Relaxed crystal structures

Ta2C (Pnnm), no spin, relaxed in PBE:
{"group": "Pnnm", "cell": {"a": 4.926, "b": 5.52, "c": 3.072}, "sites": [["C", "2a", 0, 0, 0], ["Ta", "4g", 0.2424, 0.3439, 0]]}

ReP2 (Pnnm), no spin, relaxed in PBE:
{"group": "Pnnm", "cell": {"a": 5.289, "b": 6.101, "c": 2.859}, "sites": [["Re", "2a", 0, 0, 0], ["P", "4g", 0.1632, 0.3763, 0]]}

OsS2 (Pnnm), relaxed in PBE:
{"group": "Pnnm", "cell": {"a": 4.581, "b": 5.679, "c": 3.639}, "sites": [["Os", "2a", 0, 0, 0], ["S", "4g", 0.2087, 0.377, 0]]}

FeS2 (Pnnm), no spin, relaxed in PBE:
{"group": "Pnnm", "cell": {"a": 4.439, "b": 5.409, "c": 3.39}, "sites": [["Fe", "2a", 0, 0, 0], ["S", "4g", 0.2062, 0.3752, 0]]}
